Relaxed surfaces of Ti6GaC4 (Pmmn)

Miller indices refer to the conventional cell with roughly a = 3.1 Å, b = 32.9 Å, c = 5.3 Å. A slab's termination, or an adsorbate's site, needn't be the most stable one. Unless it was free, the lattice is the bulk crystal's, which may come from another functional.

A (010) slab (16 C, 4 Ga and 24 Ti atoms), relaxed in RPBE with the first 22 atoms held:
44
Lattice="3.1048 0 0 0 5.3493 0 0 0 46.0558" pbc="T T F"
Ga 0.776 1.371 6.134
Ga 2.329 3.969 6.113
Ti 0.776 4.883 8.313
Ti 2.329 2.235 8.366
C 2.329 0.436 9.464
C 0.776 3.1 9.484
Ti 0.776 1.27 10.662
Ti 2.329 4.065 10.723
C 0.776 4.896 12.003
Ti 2.329 0.362 13.233
Ti 0.776 3.193 13.344
C 0.776 1.362 14.488
C 2.329 3.987 14.504
Ti 2.329 2.156 15.648
Ti 0.776 4.987 15.759
C 2.329 0.453 16.989
Ti 0.776 1.284 18.269
Ti 2.329 4.08 18.33
C 2.329 2.254 19.519
C 0.776 4.914 19.536
Ti 0.776 3.114 20.627
Ti 2.329 0.47 20.664
Ga 0.776 1.362 22.893
Ga 2.329 4.009 22.892
Ti 2.329 0.471 25.122
Ti 0.776 3.115 25.158
C 2.329 2.255 26.266
C 0.776 4.915 26.25
Ti 0.776 1.285 27.518
Ti 2.329 4.081 27.457
C 2.329 0.454 28.798
Ti 0.776 4.988 30.029
Ti 2.329 2.156 30.141
C 0.776 1.362 31.3
C 2.329 3.987 31.282
Ti 0.776 3.194 32.446
Ti 2.329 0.361 32.553
C 0.776 4.895 33.78
Ti 0.776 1.268 35.113
Ti 2.329 4.067 35.052
C 0.776 3.102 36.333
C 2.329 0.436 36.352
Ti 2.329 2.239 37.391
Ti 0.776 4.88 37.433

A (010) slab with H added as an adsorbate (32 C, 8 Ga, 1 H and 48 Ti atoms), relaxed in RPBE with the first 44 atoms held:
89
Lattice="3.1048 5.3493 0 -3.1048 5.3493 0 0 0 46.0558" pbc="T T F"
Ga 0.776 1.371 6.134
Ga -0.776 3.969 6.113
Ga 0.776 6.72 6.134
Ga -0.776 9.318 6.113
Ti -2.329 4.883 8.313
Ti 0.776 4.883 8.313
Ti -0.776 2.235 8.366
Ti -0.776 7.585 8.366
C 0.776 3.1 9.484
C -0.776 5.785 9.464
C 2.329 5.785 9.464
C 0.776 8.449 9.484
Ti -0.776 4.065 10.723
Ti 2.329 4.065 10.723
Ti -2.329 6.619 10.662
Ti 0.776 6.619 10.662
C -2.329 4.896 12.003
C 0.776 4.896 12.003
Ti -0.776 5.711 13.233
Ti 2.329 5.711 13.233
Ti 0.776 3.193 13.344
Ti 0.776 8.542 13.344
C 0.776 1.362 14.488
C -0.776 3.987 14.504
C 0.776 6.712 14.488
C -0.776 9.336 14.504
Ti -0.776 2.156 15.648
Ti -0.776 7.505 15.648
Ti -2.329 4.987 15.759
Ti 0.776 4.987 15.759
C -0.776 5.803 16.989
C 2.329 5.803 16.989
Ti -0.776 4.08 18.33
Ti 2.329 4.08 18.33
Ti -2.329 6.634 18.269
Ti 0.776 6.634 18.269
C -0.776 2.254 19.519
C -2.329 4.914 19.536
C 0.776 4.914 19.536
C -0.776 7.603 19.519
Ti 0.776 3.114 20.627
Ti 0.776 8.464 20.627
Ti -0.776 5.819 20.664
Ti 2.329 5.819 20.664
Ga 0.776 1.356 22.892
Ga -0.776 4.014 22.892
Ga 2.329 4.014 22.892
Ga 0.776 6.706 22.892
Ti -0.776 5.817 25.121
Ti 2.329 5.818 25.121
Ti 0.776 3.113 25.158
Ti 0.776 8.463 25.158
C -2.329 4.913 26.25
C 0.776 4.913 26.25
C -0.776 2.253 26.265
C -0.776 7.602 26.264
Ti -0.776 4.079 27.457
Ti 2.329 4.079 27.456
Ti -2.329 6.633 27.518
Ti 0.776 6.633 27.518
C -0.776 5.801 28.797
C 2.329 5.801 28.797
Ti -2.329 4.986 30.028
Ti 0.776 4.986 30.028
Ti -0.776 2.154 30.141
Ti -0.776 7.503 30.14
C 0.776 1.359 31.3
C -0.776 3.984 31.283
C 0.776 6.708 31.3
C -0.776 9.334 31.28
Ti 0.777 3.192 32.443
Ti 0.775 8.541 32.443
Ti -0.776 5.708 32.553
Ti 2.329 5.708 32.554
C -2.329 4.889 33.78
C 0.777 4.889 33.78
Ti -0.776 4.059 35.052
Ti 2.329 4.068 35.061
Ti -2.344 6.601 35.125
Ti 0.792 6.601 35.125
C 0.782 3.089 36.323
C -0.776 5.786 36.34
C 0.77 8.438 36.323
C 2.329 5.773 36.368
Ti -0.776 2.253 37.403
Ti -2.301 4.857 37.443
Ti 0.749 4.857 37.443
Ti -0.776 7.578 37.377
H -0.776 3.986 38.451

A (010) slab with H added as an adsorbate (32 C, 8 Ga, 1 H and 48 Ti atoms), relaxed in RPBE with the first 44 atoms held:
89
Lattice="3.1048 5.3493 0 -3.1048 5.3493 0 0 0 46.0558" pbc="T T F"
Ga 0.776 1.371 6.134
Ga -0.776 3.969 6.113
Ga 0.776 6.72 6.134
Ga -0.776 9.318 6.113
Ti -2.329 4.883 8.313
Ti 0.776 4.883 8.313
Ti -0.776 2.235 8.366
Ti -0.776 7.585 8.366
C 0.776 3.1 9.484
C -0.776 5.785 9.464
C 2.329 5.785 9.464
C 0.776 8.449 9.484
Ti -0.776 4.065 10.723
Ti 2.329 4.065 10.723
Ti -2.329 6.619 10.662
Ti 0.776 6.619 10.662
C -2.329 4.896 12.003
C 0.776 4.896 12.003
Ti -0.776 5.711 13.233
Ti 2.329 5.711 13.233
Ti 0.776 3.193 13.344
Ti 0.776 8.542 13.344
C 0.776 1.362 14.488
C -0.776 3.987 14.504
C 0.776 6.712 14.488
C -0.776 9.336 14.504
Ti -0.776 2.156 15.648
Ti -0.776 7.505 15.648
Ti -2.329 4.987 15.759
Ti 0.776 4.987 15.759
C -0.776 5.803 16.989
C 2.329 5.803 16.989
Ti -0.776 4.08 18.33
Ti 2.329 4.08 18.33
Ti -2.329 6.634 18.269
Ti 0.776 6.634 18.269
C -0.776 2.254 19.519
C -2.329 4.914 19.536
C 0.776 4.914 19.536
C -0.776 7.603 19.519
Ti 0.776 3.114 20.627
Ti 0.776 8.464 20.627
Ti -0.776 5.819 20.664
Ti 2.329 5.819 20.664
Ga 0.776 1.357 22.892
Ga -0.776 4.015 22.892
Ga 2.329 4.014 22.892
Ga 0.776 6.706 22.892
Ti -0.776 5.818 25.12
Ti 2.329 5.818 25.12
Ti 0.776 3.114 25.156
Ti 0.776 8.463 25.156
C -2.329 4.913 26.249
C 0.776 4.913 26.249
C -0.776 2.254 26.263
C -0.776 7.603 26.263
Ti -0.776 4.08 27.455
Ti 2.329 4.08 27.455
Ti -2.329 6.634 27.517
Ti 0.776 6.634 27.517
C -0.776 5.801 28.795
C 2.329 5.802 28.795
Ti -2.329 4.985 30.027
Ti 0.776 4.985 30.027
Ti -0.776 2.154 30.141
Ti -0.776 7.504 30.137
C 0.776 1.359 31.298
C -0.776 3.985 31.281
C 0.776 6.708 31.298
C -0.776 9.334 31.28
Ti 0.779 3.191 32.444
Ti 0.773 8.54 32.444
Ti -0.776 5.708 32.544
Ti 2.329 5.707 32.551
C -2.332 4.892 33.784
C 0.78 4.892 33.784
Ti -0.776 4.066 35.039
Ti 2.329 4.073 35.077
Ti -2.345 6.632 35.105
Ti 0.793 6.632 35.105
C -0.776 5.802 36.223
C 0.782 3.114 36.371
C 2.329 5.785 36.389
C 0.771 8.464 36.371
Ti -0.776 2.251 37.397
Ti -2.248 4.932 37.436
Ti 0.695 4.932 37.436
Ti -0.776 7.52 37.402
H -0.776 5.815 38.616

A (010) slab with N added as an adsorbate (32 C, 8 Ga, 1 N and 48 Ti atoms), relaxed in RPBE with the first 44 atoms held:
89
Lattice="3.1048 5.3493 0 -3.1048 5.3493 0 0 0 46.0558" pbc="T T F"
Ga 0.776 1.371 6.134
Ga -0.776 3.969 6.113
Ga 0.776 6.72 6.134
Ga -0.776 9.318 6.113
Ti -2.329 4.883 8.313
Ti 0.776 4.883 8.313
Ti -0.776 2.235 8.366
Ti -0.776 7.585 8.366
C 0.776 3.1 9.484
C -0.776 5.785 9.464
C 2.329 5.785 9.464
C 0.776 8.449 9.484
Ti -0.776 4.065 10.723
Ti 2.329 4.065 10.723
Ti -2.329 6.619 10.662
Ti 0.776 6.619 10.662
C -2.329 4.896 12.003
C 0.776 4.896 12.003
Ti -0.776 5.711 13.233
Ti 2.329 5.711 13.233
Ti 0.776 3.193 13.344
Ti 0.776 8.542 13.344
C 0.776 1.362 14.488
C -0.776 3.987 14.504
C 0.776 6.712 14.488
C -0.776 9.336 14.504
Ti -0.776 2.156 15.648
Ti -0.776 7.505 15.648
Ti -2.329 4.987 15.759
Ti 0.776 4.987 15.759
C -0.776 5.803 16.989
C 2.329 5.803 16.989
Ti -0.776 4.08 18.33
Ti 2.329 4.08 18.33
Ti -2.329 6.634 18.269
Ti 0.776 6.634 18.269
C -0.776 2.254 19.519
C -2.329 4.914 19.536
C 0.776 4.914 19.536
C -0.776 7.603 19.519
Ti 0.776 3.114 20.627
Ti 0.776 8.464 20.627
Ti -0.776 5.819 20.664
Ti 2.329 5.819 20.664
Ga 0.776 1.352 22.892
Ga -0.776 4.01 22.892
Ga 0.776 6.701 22.892
Ga -0.776 9.359 22.891
Ti -0.776 5.811 25.12
Ti 2.329 5.811 25.12
Ti 0.776 3.107 25.157
Ti 0.776 8.456 25.157
C -2.329 4.906 26.249
C 0.776 4.906 26.249
C -0.776 2.246 26.262
C -0.776 7.596 26.263
Ti -0.776 4.073 27.455
Ti 2.329 4.072 27.456
Ti -2.329 6.625 27.52
Ti 0.776 6.625 27.52
C -0.776 5.791 28.794
C 2.329 5.792 28.794
Ti -2.328 4.974 30.032
Ti 0.776 4.974 30.032
Ti -0.776 2.143 30.14
Ti -0.776 7.493 30.141
C 0.776 1.346 31.304
C -0.776 3.974 31.277
C 0.777 6.695 31.304
C -0.776 9.323 31.278
Ti 0.777 3.18 32.441
Ti 0.775 8.529 32.441
Ti -0.776 5.699 32.544
Ti 2.329 5.697 32.548
C -2.333 4.879 33.793
C 0.781 4.879 33.793
Ti -0.776 4.037 35.009
Ti 2.329 4.054 35.062
Ti -2.36 6.567 35.142
Ti 0.808 6.567 35.142
C 0.784 3.062 36.296
C -0.776 5.765 36.314
C 0.769 8.411 36.296
C 2.329 5.748 36.406
Ti -0.776 7.565 37.354
Ti -0.776 2.303 37.479
Ti -2.225 4.784 37.527
Ti 0.672 4.784 37.527
N -0.776 3.956 38.536

A (010) slab with N added as an adsorbate (32 C, 8 Ga, 1 N and 48 Ti atoms), relaxed in RPBE with the first 44 atoms held:
89
Lattice="3.1048 5.3493 0 -3.1048 5.3493 0 0 0 46.0558" pbc="T T F"
Ga 0.776 1.371 6.134
Ga -0.776 3.969 6.113
Ga 0.776 6.72 6.134
Ga -0.776 9.318 6.113
Ti -2.329 4.883 8.313
Ti 0.776 4.883 8.313
Ti -0.776 2.235 8.366
Ti -0.776 7.585 8.366
C 0.776 3.1 9.484
C -0.776 5.785 9.464
C 2.329 5.785 9.464
C 0.776 8.449 9.484
Ti -0.776 4.065 10.723
Ti 2.329 4.065 10.723
Ti -2.329 6.619 10.662
Ti 0.776 6.619 10.662
C -2.329 4.896 12.003
C 0.776 4.896 12.003
Ti -0.776 5.711 13.233
Ti 2.329 5.711 13.233
Ti 0.776 3.193 13.344
Ti 0.776 8.542 13.344
C 0.776 1.362 14.488
C -0.776 3.987 14.504
C 0.776 6.712 14.488
C -0.776 9.336 14.504
Ti -0.776 2.156 15.648
Ti -0.776 7.505 15.648
Ti -2.329 4.987 15.759
Ti 0.776 4.987 15.759
C -0.776 5.803 16.989
C 2.329 5.803 16.989
Ti -0.776 4.08 18.33
Ti 2.329 4.08 18.33
Ti -2.329 6.634 18.269
Ti 0.776 6.634 18.269
C -0.776 2.254 19.519
C -2.329 4.914 19.536
C 0.776 4.914 19.536
C -0.776 7.603 19.519
Ti 0.776 3.114 20.627
Ti 0.776 8.464 20.627
Ti -0.776 5.819 20.664
Ti 2.329 5.819 20.664
Ga 0.776 1.358 22.892
Ga -0.776 4.016 22.892
Ga 2.329 4.016 22.892
Ga 0.776 6.708 22.892
Ti -0.776 5.821 25.12
Ti 2.329 5.821 25.12
Ti 0.776 3.117 25.157
Ti 0.776 8.466 25.157
C -2.329 4.916 26.249
C 0.776 4.916 26.25
C -0.776 2.256 26.263
C -0.776 7.606 26.263
Ti -0.776 4.082 27.456
Ti 2.329 4.082 27.456
Ti -2.329 6.635 27.517
Ti 0.776 6.636 27.518
C -0.776 5.804 28.795
C 2.328 5.804 28.795
Ti -2.329 4.988 30.029
Ti 0.776 4.988 30.03
Ti -0.776 2.156 30.14
Ti -0.776 7.505 30.14
C 0.776 1.363 31.3
C -0.775 3.987 31.279
C 0.776 6.707 31.3
C -0.778 9.337 31.279
Ti 0.776 3.197 32.434
Ti 0.776 8.54 32.443
Ti -0.774 5.711 32.556
Ti 2.326 5.711 32.556
C -2.329 4.872 33.771
C 0.776 4.91 33.792
Ti -0.773 4.046 35.042
Ti 2.325 4.046 35.042
Ti -2.329 6.568 35.118
Ti 0.776 6.595 35.204
C 0.776 3.058 36.1
C -0.787 5.743 36.396
C 2.34 5.743 36.396
C 0.776 8.434 36.414
Ti -0.657 2.262 37.449
Ti -2.329 4.842 37.418
Ti -0.895 7.611 37.449
Ti 0.776 4.711 37.502
N 0.776 3.079 38.572
